Relaxed surfaces of MgAl2O4 (Pnma)

Miller indices refer to the conventional cell with roughly a = 8.6 Å, b = 2.8 Å, c = 9.9 Å. A slab's termination, or an adsorbate's site, needn't be the most stable one. Unless it was free, the lattice is the bulk crystal's, which may come from another functional.

A (001) slab (16 Al, 8 Mg and 32 O atoms), relaxed in r2SCAN+rVV10:
56
Lattice="2.7761 0 0 0 8.6337 0 0 0 33.4582" pbc="T T F"
O 0.586 5.242 7.215
O 1.672 0.081 7.285
O 0.545 2.742 7.523
Al 1.953 3.988 7.657
Mg 1.978 6.715 7.716
Al 0.277 1.003 7.89
O 0.694 7.064 9.281
O 2.034 4.373 9.437
O 2.33 1.064 9.597
Al 0.667 5.086 10.382
Al 2.151 7.827 10.358
Mg 0.932 1.849 10.81
O 2.109 6.098 11.272
O 0.78 8.386 11.453
O 0.734 3.769 11.779
O 2.141 1.656 12.612
Mg 0.747 6.467 12.784
Al 2.134 3.497 13.033
Al 0.753 0.486 13.151
O 2.148 7.85 13.598
O 2.138 5.262 13.853
O 0.751 3.212 14.344
O 0.756 0.721 15.027
Al 0.753 4.945 15.175
Al 2.144 8.041 15.443
Mg 2.141 2.222 15.635
O 0.755 6.768 15.877
O 2.142 4.383 16.248
O 2.143 0.065 17.149
O 0.756 2.45 17.52
Mg 2.144 6.538 17.761
Al 2.146 3.724 17.954
Al 0.754 0.627 18.222
O 0.758 5.036 18.371
O 0.753 7.527 19.053
O 2.14 0.943 19.544
O 2.15 3.53 19.798
Al 0.756 4.8 20.246
Al 2.137 7.811 20.364
Mg 0.751 2.147 20.613
O 2.144 5.969 20.785
O 0.738 8.082 21.618
O 0.785 4.064 21.945
O 2.114 1.777 22.125
Mg 0.937 6.161 22.588
Al 0.673 0.764 23.015
Al 2.157 3.505 23.039
O 2.335 5.375 23.8
O 2.04 0.051 23.959
O 0.7 2.741 24.116
Al 0.285 5.312 25.507
Mg 1.984 2.391 25.682
Al 1.961 8.297 25.739
O 0.553 7.052 25.873
O 1.68 4.39 26.113
O 0.593 0.917 26.182

A (001) slab (24 Al, 12 Mg and 48 O atoms), relaxed in r2SCAN+rVV10 with the first 34 atoms held:
84
Lattice="2.7761 0 0 0 8.6337 0 0 0 43.362" pbc="T T F"
Mg 2.082 2.202 15.766
O 0.694 6.899 15.926
O 2.082 4.631 16.394
O 2.082 0.314 17.064
O 0.694 2.583 17.532
Mg 2.082 6.518 17.692
Al 2.082 3.813 18.05
Al 0.694 0.752 18.184
O 0.694 5.082 18.506
O 0.694 7.595 18.913
O 2.082 1.039 19.497
O 2.082 3.551 19.904
Al 2.082 7.882 20.226
Al 0.694 4.821 20.36
Mg 0.694 2.115 20.718
O 2.082 6.051 20.878
O 0.694 8.32 21.346
O 0.694 4.003 22.016
O 2.082 1.734 22.484
Mg 0.694 6.432 22.644
Al 0.694 0.504 23.002
Al 2.082 3.565 23.136
O 2.082 7.868 23.458
O 2.082 5.356 23.865
O 0.694 3.278 24.449
O 0.694 0.765 24.856
Al 0.694 5.068 25.178
Al 2.082 8.13 25.312
Mg 2.082 2.202 25.67
O 0.694 6.899 25.83
O 2.082 4.631 26.298
O 2.082 0.314 26.968
O 0.694 2.583 27.436
Mg 2.082 6.518 27.596
O 1.639 0.155 7.324
O 0.537 5.311 7.29
O 0.502 2.816 7.576
Al 1.907 4.054 7.725
Mg 1.93 6.793 7.764
Al 0.244 1.075 7.937
O 0.64 7.151 9.319
O 1.979 4.412 9.52
O 2.273 1.156 9.633
Al 2.095 7.912 10.392
Al 0.613 5.146 10.458
Mg 0.88 1.955 10.842
O 2.052 6.176 11.318
O 0.723 8.48 11.474
O 0.676 3.866 11.885
O 2.08 1.747 12.654
Mg 0.69 6.528 12.834
Al 2.075 3.57 13.139
Al 0.693 0.564 13.16
O 2.088 7.911 13.603
O 2.078 5.34 13.933
O 0.691 3.301 14.481
O 0.696 0.794 14.998
Al 0.692 5.041 15.256
Al 2.082 8.138 15.433
Al 2.082 3.821 27.928
Al 0.692 0.725 28.106
O 0.696 5.111 28.363
O 0.691 7.618 28.881
O 2.078 1.024 29.428
O 2.088 3.594 29.758
Al 0.692 4.881 30.201
Al 2.074 7.887 30.222
Mg 0.69 2.211 30.527
O 2.08 6.065 30.707
O 0.675 8.183 31.477
O 0.723 4.164 31.887
O 2.051 1.86 32.043
Mg 0.88 6.273 32.518
Al 0.611 0.83 32.903
Al 2.094 3.596 32.968
O 2.273 5.475 33.727
O 1.977 0.097 33.841
O 0.638 2.836 34.042
Al 0.239 5.394 35.425
Mg 1.928 2.477 35.596
Al 1.904 8.373 35.636
O 0.5 7.135 35.786
O 1.634 4.474 36.037
O 0.534 0.995 36.071
